Relaxed crystal structures

TlPO4 (Cmcm), relaxed in PBE:
{"group": "Cmcm", "cell": {"a": 5.504, "b": 8.285, "c": 7.269}, "sites": [["Tl", "4a", 0, 0, 0], ["P", "4c", 0, 0.3496, 0.25], ["O", "8f", 0, 0.254, 0.0683], ["O", "8g", 0.2325, 0.4613, 0.25]]}

Ag3PO4 (P-43n), relaxed in PBE:
{"group": "P-43n", "cell": {"a": 6.109}, "sites": [["Ag", "6d", 0.25, 0, 0.5], ["P", "2a", 0, 0, 0], ["O", "8e", 0.1483, 0.1483, 0.1483]]}

CuPO3 (R3), relaxed in PBE:
{"group": "R3", "cell": {"a": 13.218, "c": 11.342}, "sites": [["Cu", "9b", 0.3514, 0.0816, 0.151], ["P", "9b", 0.1296, 0.0006, -0.0008], ["O", "9b", 0.8892, -0.0004, 0.018], ["O", "9b", 0.2002, -0.0048, 0.1003], ["O", "9b", 0.17, 0.0051, 0.8738]]}

AuPO3 (R32), relaxed in PBE:
{"group": "R32", "cell": {"a": 14.38, "c": 8.624}, "sites": [["Au", "9d", 0.4066, 0, 0], ["P", "9e", 0.1199, 0, 0.5], ["O", "9e", 0.8983, 0, 0.5], ["O", "18f", 0.006, 0.1756, 0.652]]}

AgPO3 (R3), relaxed in PBE:
{"group": "R3", "cell": {"a": 13.668, "c": 12.435}, "sites": [["Ag", "9b", 0.3507, 0.0872, 0.1547], ["P", "9b", 0.1189, -0.0098, 0.0056], ["O", "9b", 0.8976, 0.0085, 0.0309], ["O", "9b", 0.1919, 0.9794, 0.0896], ["O", "9b", 0.1462, -0.0096, 0.8882]]}

AgPO3 (I-4), relaxed in PBE:
{"group": "I-4", "cell": {"a": 13.233, "c": 5.827}, "sites": [["Ag", "8g", 0.206, 0.271, 0.3366], ["P", "8g", 0.1323, 0.0813, 0.0494], ["O", "8g", 0.1121, 0.964, 0.1093], ["O", "8g", 0.129, 0.1357, 0.2766], ["O", "8g", 0.2246, 0.0893, 0.8979]]}

AgPO3 (P41), relaxed in PBE:
{"group": "P4_1", "cell": {"a": 7.519, "c": 7.755}, "sites": [["Ag", "4a", 0.4328, 0.8579, 0.306], ["P", "4a", 0.2058, 0.029, 0.006], ["O", "4a", 0.0319, 0.1413, 0.0664], ["O", "4a", 0.2285, 0.8677, 0.1202], ["O", "4a", 0.3564, 0.1586, 0.9824]]}

AgPO3 (I41), relaxed in PBE:
{"group": "I4_1", "cell": {"a": 11.334, "c": 8.771}, "sites": [["Ag", "8b", 0.8973, 0.9242, 0.023], ["P", "8b", 0.8562, 0.1973, -0.0026], ["O", "8b", 0.7899, 0.3091, 0.0739], ["O", "8b", 0.8093, 0.0854, 0.0694], ["O", "8b", 0.9877, 0.2219, -0.0069]]}

AgPO3 (R3), relaxed in PBE:
{"group": "R3", "cell": {"a": 13.16, "c": 7.168}, "sites": [["Ag", "9b", 0.1443, 0.0077, 0.8806], ["P", "9b", 0.3529, 0.267, 0.0204], ["O", "9b", 0.3497, 0.3666, 0.1497], ["O", "9b", 0.2437, 0.1521, 0.0616], ["O", "9b", 0.4717, 0.2762, 0.0318]]}

AgPO3 (P212121), relaxed in PBE:
{"group": "P2_12_12_1", "cell": {"a": 6.727, "b": 11.039, "c": 4.36}, "sites": [["Ag", "4a", 0.7197, 0.8447, 0.1815], ["P", "4a", 0.3624, 0.9412, 0.7588], ["O", "4a", 0.1838, 0.954, 0.0081], ["O", "4a", 0.5589, 0.9782, -0.1004], ["O", "4a", 0.341, 0.8185, 0.6127]]}

AgPO3 (P4122), relaxed in PBE:
{"group": "P4_122", "cell": {"a": 10.782, "c": 4.428}, "sites": [["Ag", "4c", 0.2225, 0.2225, 0.375], ["P", "4a", 0, 0.5922, 0], ["O", "4b", 0.5, 0.9414, 0], ["O", "8d", 0.1075, 0.3383, 0.6379]]}
